Relaxed structures from a DFT study of Al on B's site in free-standing monolayer h-BN

They can include metastable forms and reference structures, such as a clean host or a free molecule. Learned potentials proposed many of the starting structures, and made any amorphous part.

A slab (AlB143N144, charge -1, net moment 1 μB), relaxed in r2SCAN+rVV10:
288
Lattice="29.9931 0 0 -14.9966 25.9748 0 0 0 16" pbc="T T F"
Al 0.001 0.001 6.984
N 0 1.628 7.816
N -13.588 25.162 7.817
N 13.588 25.162 7.813
N 2.507 1.448 8.202
N 27.486 1.448 8.201
B -1.24 2.21 8.159
B 1.241 2.21 8.159
N 14.997 23.08 8.198
B -13.703 23.796 8.157
B 13.704 23.796 8.155
B -12.463 25.945 8.159
B 12.463 25.945 8.156
B 3.733 2.155 8.459
B 26.261 2.155 8.458
N -1.259 3.633 8.501
N 1.259 3.633 8.501
B 14.997 21.665 8.453
N -12.48 23.068 8.497
N 12.48 23.068 8.494
N -11.221 25.249 8.499
N 11.221 25.249 8.496
N 4.998 1.443 8.59
N 24.995 1.443 8.588
N 3.749 3.607 8.59
N 26.245 3.607 8.59
B -2.498 4.333 8.622
B 0 4.334 8.577
B 2.498 4.333 8.622
N 13.747 20.925 8.583
N 16.246 20.925 8.585
B -12.493 21.645 8.618
B 12.493 21.645 8.615
B -11.244 23.808 8.574
B 11.244 23.808 8.57
B -9.995 25.972 8.621
B 9.995 25.972 8.618
B 6.237 2.16 8.708
B 23.756 2.16 8.706
N 6.247 3.607 8.738
N 23.746 3.607 8.736
B 4.989 4.322 8.709
B 25.004 4.321 8.708
N 0 5.779 8.744
N 14.997 18.761 8.731
B 13.749 19.493 8.701
B 16.244 19.493 8.703
N -9.992 23.086 8.741
N 9.992 23.085 8.736
B 7.495 -0.002 8.815
B 22.498 -0.002 8.811
N 7.495 1.442 8.795
N 22.498 1.442 8.792
B 7.491 4.325 8.82
B 22.502 4.325 8.816
N -2.501 5.778 8.761
N 2.501 5.778 8.761
N 4.997 5.77 8.797
N 24.996 5.77 8.796
B -3.746 6.492 8.816
B -1.249 6.492 8.797
B 1.249 6.492 8.797
B 3.746 6.492 8.817
B 12.498 17.324 8.847
B 14.997 17.325 8.811
B 17.495 17.324 8.849
N 12.498 18.762 8.788
N 17.495 18.762 8.79
B -11.248 19.485 8.812
B 11.248 19.485 8.808
N -11.243 20.92 8.757
N 11.243 20.92 8.753
B -9.999 21.648 8.794
B 9.999 21.648 8.789
B -8.75 23.81 8.795
B 8.75 23.81 8.79
N -8.742 25.252 8.76
N 8.742 25.252 8.756
B 9.994 -0.001 8.921
B 19.999 -0.001 8.918
N 9.995 1.442 8.909
N 19.998 1.442 8.905
B 8.74 2.162 8.855
B 11.243 2.163 8.942
B 18.75 2.163 8.938
B 21.253 2.162 8.851
N 8.745 3.606 8.859
N 11.245 3.607 8.94
N 18.748 3.607 8.934
N 21.248 3.606 8.855
B 9.992 4.326 8.908
B 20.001 4.326 8.904
N 7.496 5.771 8.861
N 9.996 5.771 8.923
N 19.998 5.771 8.919
N 22.497 5.771 8.857
B 6.242 6.489 8.857
B 8.743 6.49 8.909
B 18.749 6.492 8.949
B 21.25 6.49 8.906
B 23.751 6.488 8.855
N -3.749 7.938 8.888
N -1.25 7.939 8.88
N 1.25 7.939 8.88
N 3.749 7.938 8.89
N 6.247 7.935 8.912
N 8.746 7.935 8.941
N 21.247 7.935 8.939
N 23.746 7.935 8.91
B -4.996 8.656 8.923
B -2.498 8.656 8.911
B 0 8.656 8.907
B 2.498 8.656 8.912
B 4.996 8.656 8.925
B 7.494 8.655 8.944
B 22.499 8.655 8.942
B 14.997 12.991 8.945
N 12.497 14.433 8.931
N 14.997 14.433 8.914
N 17.496 14.433 8.932
B 11.248 15.157 8.935
B 13.747 15.158 8.899
B 16.246 15.158 8.9
B 18.745 15.157 8.937
N 11.248 16.597 8.902
N 13.747 16.598 8.851
N 16.246 16.598 8.852
N 18.745 16.597 8.905
B -9.998 17.32 8.919
B 9.998 17.32 8.916
N -9.997 18.759 8.885
N 9.996 18.759 8.881
B -8.749 19.484 8.908
B 8.749 19.484 8.904
N -8.746 20.923 8.877
N 8.746 20.923 8.872
B -7.5 21.647 8.904
B 7.5 21.647 8.9
N -7.496 23.088 8.877
N 7.496 23.088 8.873
B -6.251 23.81 8.908
B 6.251 23.81 8.905
N -6.247 25.252 8.887
N 6.247 25.252 8.883
B 12.495 -0.001 8.983
B 14.997 -0.001 9.002
B 17.498 -0.001 8.981
N 12.496 1.442 8.974
N 14.997 1.443 8.995
N 17.497 1.442 8.971
B 13.745 2.163 8.984
B 16.248 2.163 8.982
N 13.746 3.607 8.978
N 16.247 3.607 8.976
B 12.494 4.327 8.962
B 14.997 4.328 8.979
B 17.499 4.327 8.958
N 12.496 5.771 8.965
N 14.997 5.772 8.978
N 17.497 5.771 8.961
B 11.244 6.492 8.952
B 13.746 6.493 8.975
B 16.247 6.492 8.973
N 11.246 7.936 8.965
N 13.746 7.936 8.977
N 16.247 7.936 8.976
N 18.747 7.936 8.962
B 9.995 8.657 8.963
B 12.496 8.658 8.974
B 14.997 8.658 8.978
B 17.498 8.658 8.973
B 19.998 8.657 8.961
N -4.998 10.101 8.967
N -2.499 10.102 8.96
N 0 10.102 8.957
N 2.499 10.102 8.961
N 4.998 10.101 8.969
N 7.497 10.1 8.976
N 9.997 10.101 8.979
N 12.497 10.102 8.977
N 14.997 10.102 8.975
N 17.497 10.102 8.976
N 19.996 10.101 8.978
N 22.496 10.1 8.975
B -6.247 10.821 8.984
B -3.748 10.821 8.979
B -1.249 10.821 8.974
B 1.249 10.821 8.975
B 3.748 10.821 8.98
B 6.247 10.822 8.985
B 8.746 10.822 8.985
B 11.246 10.824 8.978
B 13.746 10.824 8.971
B 16.247 10.824 8.971
B 18.747 10.824 8.978
B 21.247 10.822 8.984
N -6.248 12.266 9.006
N -3.749 12.266 9.006
N -1.25 12.266 9.002
N 1.25 12.266 9.002
N 3.749 12.266 9.006
N 6.248 12.266 9.005
N 8.748 12.266 8.994
N 11.247 12.267 8.975
N 13.747 12.267 8.958
N 16.246 12.267 8.959
N 18.746 12.267 8.976
N 21.245 12.266 8.996
B -7.498 12.988 9.004
B -4.998 12.987 9.01
B -2.499 12.987 9.009
B 0 12.987 9.007
B 2.499 12.987 9.009
B 4.998 12.987 9.01
B 7.498 12.988 9.002
B 9.997 12.989 8.981
B 12.497 12.991 8.956
B 17.496 12.991 8.957
B 19.996 12.989 8.983
N -7.498 14.431 9.005
N -4.999 14.431 9.016
N -2.499 14.431 9.015
N 0 14.431 9.014
N 2.499 14.431 9.015
N 4.999 14.431 9.015
N 7.498 14.431 9.003
N 9.998 14.432 8.969
N 19.995 14.432 8.972
B -8.748 15.154 8.982
B -6.249 15.153 9.01
B -3.749 15.152 9.016
B -1.25 15.152 9.014
B 1.25 15.152 9.014
B 3.749 15.152 9.015
B 6.249 15.153 9.008
B 8.748 15.154 8.979
N -8.748 16.596 8.966
N -6.248 16.595 9.005
N -3.749 16.595 9.015
N -1.25 16.595 9.013
N 1.25 16.595 9.013
N 3.749 16.595 9.014
N 6.248 16.595 9.002
N 8.748 16.595 8.962
B -7.499 17.318 8.978
B -4.999 17.317 9.009
B -2.5 17.317 9.014
B 0 17.317 9.012
B 2.5 17.317 9.013
B 4.999 17.317 9.006
B 7.499 17.318 8.974
N -7.498 18.759 8.958
N -4.998 18.759 9.002
N -2.499 18.759 9.014
N 0 18.759 9.013
N 2.499 18.759 9.012
N 4.998 18.759 8.999
N 7.497 18.759 8.954
B -6.25 19.482 8.973
B -3.75 19.482 9.007
B -1.25 19.481 9.013
B 1.25 19.481 9.013
B 3.75 19.482 9.005
B 6.25 19.482 8.97
N -6.248 20.924 8.955
N -3.749 20.924 9
N -1.25 20.924 9.014
N 1.25 20.924 9.014
N 3.749 20.924 8.999
N 6.248 20.924 8.951
B -5 21.646 8.972
B -2.5 21.646 9.007
B 0 21.646 9.014
B 2.5 21.646 9.006
B 5 21.646 8.97
N -4.998 23.088 8.958
N -2.499 23.088 9.004
N 0 23.088 9.014
N 2.499 23.088 9.002
N 4.998 23.088 8.955
B -3.751 23.81 8.977
B -1.25 23.81 9.009
B 1.25 23.81 9.008
B 3.751 23.81 8.975
N -3.749 25.253 8.965
N -1.25 25.253 9.004
N 1.25 25.253 9.003
N 3.749 25.253 8.963
